Relaxed point defects in AuPt3Sb8 (R-3)

Each is one defect in a periodic cell, named by the atoms that it adds and removes. Nearby atoms may have rearranged, and its site needn't be the most stable one. Unless it was free, the lattice is the bulk crystal's, which may come from another functional.

One Pt vacancy (Au4Pt11Sb32), relaxed in r2SCAN:
47
Lattice="0 10.7088 3.7933 9.2741 -5.3544 3.7933 9.2741 5.3544 -3.7933" pbc="T T T"
Sb 6.899 5.337 -2.333
Sb 8.077 2.05 -1.444
Sb 7.024 8.015 -1.449
Sb 13.914 2.671 -0.533
Sb 9.261 10.706 -0.48
Sb 4.592 2.654 -0.394
Au 9.241 -0.003 0.015
Pt 13.911 0 0
Pt 6.947 4.022 0.005
Pt 11.598 4.03 -0.006
Pt 16.234 4.016 0.017
Pt 9.274 8.032 0
Au 13.901 8.061 0.034
Pt 6.95 12.034 0.006
Sb 9.287 5.357 0.48
Sb 6.716 -0.106 1.44
Sb 10.439 2.046 1.443
Sb 11.524 8.049 1.449
Sb 5.676 10.098 1.437
Sb 10.472 14.014 1.444
Sb 1.262 2.025 1.465
Sb 5.829 5.963 1.456
Sb 15.104 5.976 1.469
Sb 15.107 10.091 1.472
Sb 8.101 -3.308 2.348
Sb 12.716 0.618 2.321
Sb 7.001 2.61 2.326
Sb 3.445 4.746 2.338
Sb 12.718 4.733 2.325
Sb 8.012 8.683 2.328
Sb 11.65 10.727 2.333
Sb 3.598 0.611 2.356
Sb 2.558 10.815 2.353
Sb 9.288 5.343 3.317
Pt 11.58 -1.309 3.782
Au 13.922 2.648 3.759
Pt 9.274 2.677 3.793
Pt 2.327 6.687 3.789
Pt 6.968 6.664 3.805
Pt 11.588 6.693 3.777
Au 0.033 10.712 3.778
Sb 4.682 8.055 4.187
Sb 9.26 0.011 4.27
Sb 13.908 8.038 4.326
Sb 10.447 8.662 5.238
Sb 11.548 2.744 5.26
Sb 8.109 3.308 6.144

One Au vacancy (Au3Pt12Sb32), relaxed in r2SCAN:
47
Lattice="0 10.7088 3.7933 9.2741 -5.3544 3.7933 9.2741 5.3544 -3.7933" pbc="T T T"
Sb 4.648 2.68 -0.485
Sb 13.903 2.685 -0.485
Sb 9.271 10.698 -0.485
Au 9.274 0 0
Pt 13.892 0.009 0.007
Pt 2.336 4.028 0.007
Pt 6.953 4.02 -0.015
Pt 11.591 4.011 -0.015
Au 4.637 8.032 0
Pt 9.279 8.032 -0.015
Pt 11.594 12.026 0.007
Sb 9.274 5.354 0.47
Sb 16.242 -0.072 1.323
Sb 1.091 2.033 1.323
Sb 10.489 14.102 1.323
Sb 10.465 2.065 1.441
Sb 5.83 5.968 1.441
Sb 11.527 8.03 1.441
Sb 10.408 -2.092 1.487
Sb 6.916 -0.002 1.455
Sb 15.092 5.991 1.455
Sb 2.259 8.096 1.487
Sb 5.814 10.074 1.455
Sb 15.156 10.059 1.487
Sb 3.392 0.65 2.306
Sb 12.734 0.634 2.338
Sb 16.289 2.613 2.306
Sb 3.457 4.718 2.338
Sb 11.632 10.711 2.338
Sb 8.141 12.8 2.306
Sb 7.021 2.678 2.353
Sb 12.718 4.741 2.353
Sb 8.083 8.644 2.353
Sb 8.059 -3.393 2.471
Sb 17.457 8.676 2.471
Sb 2.306 10.781 2.471
Sb 9.274 5.354 3.324
Pt 6.954 -1.318 3.786
Au 4.637 2.677 3.793
Pt 9.269 2.677 3.808
Pt 6.957 6.697 3.808
Pt 11.595 6.689 3.808
Pt 16.212 6.681 3.786
Pt 4.656 10.7 3.786
Sb 9.277 0.011 4.278
Sb 4.645 8.024 4.278
Sb 13.9 8.029 4.278

One Sb vacancy (Au4Pt12Sb31), relaxed in r2SCAN:
47
Lattice="0 10.7088 3.7933 9.2741 -5.3544 3.7933 9.2741 5.3544 -3.7933" pbc="T T T"
Au 9.228 5.328 -3.763
Sb 6.809 5.315 -2.295
Sb 8.098 2.055 -1.456
Sb 6.98 8.007 -1.433
Sb 4.601 2.599 -0.493
Sb 13.914 2.654 -0.479
Sb 9.282 10.711 -0.49
Pt 13.867 -0.014 0.011
Pt 6.909 3.985 0.022
Pt 11.595 4.008 -0.004
Pt 16.263 3.986 0.017
Pt 9.27 8.017 -0.046
Pt 4.742 -0.024 0.068
Sb 9.255 5.338 0.488
Sb 11.551 8.042 1.344
Sb 1.195 1.999 1.394
Sb 15.109 5.947 1.446
Sb 10.475 14.041 1.418
Sb 6.977 -0.036 1.488
Sb 10.461 2.054 1.47
Sb 5.818 5.981 1.452
Sb 5.76 10.108 1.477
Sb 15.098 10.067 1.452
Sb 3.46 0.598 2.312
Sb 7.037 2.658 2.35
Sb 12.696 4.749 2.331
Sb 3.424 4.779 2.315
Sb 8.068 8.656 2.313
Sb 11.641 10.703 2.307
Sb 12.715 0.627 2.375
Sb 17.381 8.655 2.363
Sb 9.305 5.37 3.338
Au 4.65 2.679 3.745
Pt 11.589 6.749 3.663
Pt 11.595 -1.36 3.783
Pt 9.303 2.697 3.817
Au 13.867 2.696 3.825
Pt 2.316 6.726 3.769
Pt 6.96 6.682 3.798
Pt 16.227 6.687 3.791
Au 9.315 10.675 3.799
Sb 9.312 0.022 4.274
Sb 4.658 8.036 4.271
Sb 13.886 8.007 4.26
Sb 10.491 8.556 5.25
Sb 11.52 3.119 5.411
Sb 8.11 7.362 6.149
